Relaxed crystal structures

MnS (P63/mmc), relaxed in r2SCAN:
{"group": "P6_3/mmc", "cell": {"a": 3.524, "c": 6.472}, "sites": [["Mn", "2c", "1/3", "2/3", 0.25], ["S", "2a", 0, 0, 0]]}

MnS (Pm-3m), relaxed in r2SCAN:
{"group": "Pm-3m", "cell": {"a": 3.178}, "sites": [["Mn", "1a", 0, 0, 0], ["S", "1b", 0.5, 0.5, 0.5]]}
